Relaxed structures: BaTiO3/SrTi0.5Ge0.5O3 on SrTiO3(001)

Each layer is strained to the substrate's lattice, and an alloy is one ordered cell. In a superlattice, the layers' middles were held while the interfaces relaxed.

Bulk SrTi0.5Ge0.5O3, strained in its (001) plane, started from a⁻a⁻c⁻ tilts (SrTi0.5Ge0.5O3), relaxed in r2SCAN:
{"group": "C2/m", "cell": {"a": 9.421, "b": 5.524, "c": 5.524, "beta": 125.9}, "sites": [["Ge", "2d", 0, 0.5, 0.5], ["O", "4i", 0.2459, 0.5, 0.7457], ["O", "8j", 0.0002, 0.2537, 0.7464], ["Sr", "4i", 0.25, 0, 0.75], ["Ti", "2a", 0, 0, 0]]}

A superlattice of the two layers (11 Ba, 7 Ge, 72 O, 13 Sr and 17 Ti atoms), relaxed in r2SCAN:
120
Lattice="5.524 0 0 0 5.524 0 -0.0008 0 47.1411" pbc="T T T"
Ge 2.764 2.762 0.042
O 0 0 2.047
Ba 2.763 0 2.018
Ba 0 2.762 2.018
O 2.762 2.762 1.974
Ti 0.001 0 4.034
O 1.383 1.383 4.055
O 4.141 1.383 4.056
Ti 2.763 2.762 4.074
O 1.383 4.141 4.055
O 4.141 4.141 4.056
O 0 0 6.104
Ba 2.762 0 6.087
Ba 0 2.762 6.087
O 2.762 2.762 6.069
Ti 0 0 8.124
O 1.381 1.381 8.124
O 4.143 1.381 8.124
Ti 2.762 2.762 8.124
O 1.381 4.143 8.124
O 4.143 4.143 8.124
O 0 0 10.155
Ba 2.762 0 10.155
Ba 0 2.762 10.155
O 2.762 2.762 10.155
Ti 0 0 12.186
O 1.381 1.381 12.186
O 4.143 1.381 12.186
Ti 2.762 2.762 12.186
O 1.381 4.143 12.186
O 4.143 4.143 12.186
O 0 0 14.217
Ba 2.762 0 14.217
Ba 0 2.762 14.217
O 2.762 2.762 14.217
O 1.384 1.385 16.248
O 4.14 1.385 16.248
Ti 2.762 2.762 16.231
O 1.384 4.139 16.248
O 4.14 4.139 16.248
Ti 0 0 16.264
O 0 0 18.254
Ba 2.762 0 18.282
Ba 0 2.762 18.279
O 2.762 2.762 18.302
Ti 0 0 20.326
O 1.391 1.369 20.318
O 4.132 1.369 20.318
Ti 2.762 2.762 20.295
O 1.391 4.155 20.318
O 4.132 4.155 20.318
O 0 0 22.281
Sr 2.762 0 22.301
Ba 0 2.762 22.295
O 2.762 2.762 22.325
Ge 2.762 2.762 24.231
Ti 0 0 24.266
O 1.413 1.387 24.26
O 4.111 1.387 24.261
O 1.413 4.137 24.26
O 4.111 4.137 24.261
O 2.761 2.762 26.121
O 0 0 26.193
Sr 2.762 0 26.155
Sr 0 2.762 26.166
Ge 0 0 28.069
O 1.359 1.361 28.065
O 4.164 1.361 28.064
Ti 2.762 2.762 28.06
O 1.359 4.163 28.065
O 4.164 4.163 28.064
O 5.523 0 29.942
Sr 2.762 0 29.972
Sr 0 2.762 29.974
O 2.763 2.762 30.002
Ti 0 0 31.879
O 1.401 1.402 31.878
O 4.122 1.402 31.88
Ge 2.762 2.762 31.879
O 1.401 4.122 31.878
O 4.122 4.122 31.88
O 0.001 0 33.818
Sr 2.762 0 33.787
Sr 0 2.762 33.787
O 2.76 2.762 33.756
Ge 0 0 35.695
O 1.36 1.36 35.695
O 4.163 1.36 35.694
Ti 2.762 2.762 35.695
O 1.36 4.164 35.695
O 4.163 4.164 35.694
Sr 2.762 0 37.602
O 5.522 0 37.571
Sr -0.001 2.762 37.602
O 2.763 2.762 37.634
Ti -0.001 0 39.512
O 1.401 1.402 39.512
O 4.122 1.401 39.514
Ge 2.761 2.762 39.516
O 1.401 4.122 39.512
O 4.122 4.123 39.514
Sr 2.761 0 41.425
Sr -0.001 2.762 41.425
O 2.76 2.762 41.396
O 0 0 41.454
Ge 0 0 43.33
O 1.359 1.359 43.337
O 4.164 1.359 43.337
Ti 2.761 2.762 43.345
O 1.359 4.165 43.337
O 4.164 4.165 43.337
O -0.001 0 45.215
Sr 2.763 0 45.245
Sr 0 2.762 45.245
O 2.761 2.762 45.282
Ti 0.001 0 47.135
O 1.397 1.398 47.135
O 4.125 1.398 47.135
O 1.397 4.126 47.135
O 4.125 4.126 47.135
